Relaxed surfaces of Ta5Si3 (I4/mcm)

Miller indices refer to the conventional cell with roughly a = 6.5 Å, c = 11.9 Å. A slab's termination, or an adsorbate's site, needn't be the most stable one. Unless it was free, the lattice is the bulk crystal's, which may come from another functional.

A (314) slab (42 Si and 70 Ta atoms), relaxed in r2SCAN with the first 43 atoms held:
112
Lattice="7.5131 0 0 -1.8404 19.8497 0 0 0 26.757" pbc="T T F"
Ta -0.92 11.363 11.38
Ta 0.016 14.681 11.396
Si 1.418 12.517 11.716
Ta 4.72 16.192 11.717
Ta 5.656 19.51 11.733
Si 2.338 3.626 12.124
Ta 0 8.588 12.124
Si 5.175 13.551 12.124
Si 2.153 16.044 12.093
Ta 2.836 18.513 12.124
Si 5.36 1.132 12.155
Ta 2.793 0.984 12.531
Si 6.095 4.66 12.532
Ta 0.016 17.516 12.515
Ta -0.016 2.496 12.852
Ta 0.92 5.814 12.868
Ta 3.757 5.732 13.074
Ta 4.693 9.05 13.09
Si 6.095 6.886 13.41
Ta 1.883 10.562 13.411
Ta 2.82 13.879 13.427
Ta 4.677 2.958 13.818
Si 2.338 7.92 13.818
Si -0.683 10.414 13.787
Ta 0 12.882 13.818
Si 0.683 15.351 13.849
Si 5.175 17.845 13.818
Ta 4.693 11.886 14.209
Ta 5.63 15.203 14.225
Si 1.418 18.879 14.226
Ta 2.82 16.715 14.546
Ta 5.597 0.183 14.562
Ta 0.92 0.102 14.768
Ta 1.857 3.419 14.784
Si 3.259 1.256 15.104
Ta 6.56 4.931 15.105
Ta -0.016 8.249 15.121
Si 7.015 2.289 15.512
Si 3.994 4.783 15.481
Ta 4.677 7.252 15.512
Si 5.36 9.721 15.543
Si 2.338 12.214 15.512
Ta 0 17.177 15.512
Si 1.387 1.704 7.27
Si 1.426 3.998 8.032
Ta 0.879 19.501 8.016
Ta 3.748 2.65 8.129
Ta 6.596 2.809 8.19
Ta -0.177 6.067 8.214
Si 2.143 7.458 8.421
Ta 4.796 7.667 8.497
Si 3.52 12.415 8.538
Ta 5.646 10.97 8.644
Si 5.094 4.922 8.664
Ta 2.948 9.9 8.76
Si 0.513 14.89 8.841
Ta -1.699 19.845 8.778
Si 4.219 15.927 8.972
Ta -0.056 8.876 9.246
Ta 0.857 12.275 9.185
Ta 5.611 13.768 9.506
Ta -0.92 17.048 9.575
Ta 4.629 0.487 9.743
Ta 1.888 16.99 9.803
Si 4.219 18.143 9.782
Ta 2.8 5.262 9.918
Ta 1.868 2.016 10.018
Ta 2.792 14.226 10.32
Si 6.842 1.783 10.421
Ta 0.002 4.287 10.403
Si 0.734 6.764 10.452
Si 5.158 9.254 10.508
Si 0.46 19.194 10.486
Si 1.439 10.297 10.784
Ta 4.673 3.297 10.853
Ta 5.609 6.611 10.852
Ta 2.826 8.116 11.116
Ta 3.749 11.474 11.131
Ta 2.825 9.546 15.944
Si 6.087 13.231 15.933
Ta 1.873 6.256 15.979
Ta 0.036 11.082 16.172
Ta 0.928 14.379 16.238
Ta 3.768 14.281 16.502
Ta 4.724 17.668 16.482
Ta 1.895 19.075 16.716
Ta 4.693 2.629 16.779
Si 6.062 15.463 16.827
Si 2.394 16.492 17.134
Ta 1.864 1.64 17.234
Si -0.45 6.626 17.274
Ta 4.746 11.525 17.328
Si -0.639 19.038 17.35
Ta 6.547 0.567 17.521
Ta -0.037 3.965 17.487
Si 2.593 4.06 17.584
Ta 4.759 5.507 17.758
Ta 5.607 8.811 17.812
Si 3.305 7.607 17.912
Ta 0.953 8.796 17.928
Ta 1.905 11.994 18.119
Ta 0.062 16.767 18.347
Ta -0.817 13.501 18.444
Si 4.16 0.88 18.688
Si 3.29 9.854 18.668
Ta 1.585 6.009 18.762
Si -0.497 10.881 18.763
Ta 4.584 15.848 18.867
Ta 1.873 14.784 18.981
Si 4.016 13.342 19.091
Ta 2.902 18.165 19.069
Si 5.445 18.281 19.115
